Relaxed crystal structures

Sc2IrCd (Pmmm), relaxed in r2SCAN:
{"group": "Pmmm", "cell": {"a": 3.192, "b": 3.295, "c": 7.288}, "sites": [["Sc", "2q", 0, 0, 0.2183], ["Ir", "1f", 0.5, 0.5, 0], ["Cd", "1h", 0.5, 0.5, 0.5]]}

Sc2Co (I4/mmm), no spin, relaxed in r2SCAN:
{"group": "I4/mmm", "cell": {"a": 3.083, "c": 11.828}, "sites": [["Co", "2a", 0, 0, 0], ["Sc", "4e", 0, 0, 0.3702]]}

Sc2Fe (I4/mmm), no spin, relaxed in r2SCAN:
{"group": "I4/mmm", "cell": {"a": 3.138, "c": 11.34}, "sites": [["Fe", "2a", 0, 0, 0], ["Sc", "4e", 0, 0, 0.3698]]}

Sc2RuIn (P4/mmm), relaxed in PBEsol:
{"group": "P4/mmm", "cell": {"a": 3.262, "c": 7.066}, "sites": [["Sc", "2g", 0, 0, 0.212], ["Ru", "1c", 0.5, 0.5, 0], ["In", "1d", 0.5, 0.5, 0.5]]}

Sc2OsAl (P4/mmm), relaxed in r2SCAN:
{"group": "P4/mmm", "cell": {"a": 3.31, "c": 6.542}, "sites": [["Sc", "2g", 0, 0, 0.2283], ["Os", "1c", 0.5, 0.5, 0], ["Al", "1d", 0.5, 0.5, 0.5]]}

Sc2RuTl (P4/mmm), relaxed in r2SCAN:
{"group": "P4/mmm", "cell": {"a": 3.291, "c": 7.264}, "sites": [["Sc", "2g", 0, 0, 0.2087], ["Ru", "1c", 0.5, 0.5, 0], ["Tl", "1d", 0.5, 0.5, 0.5]]}
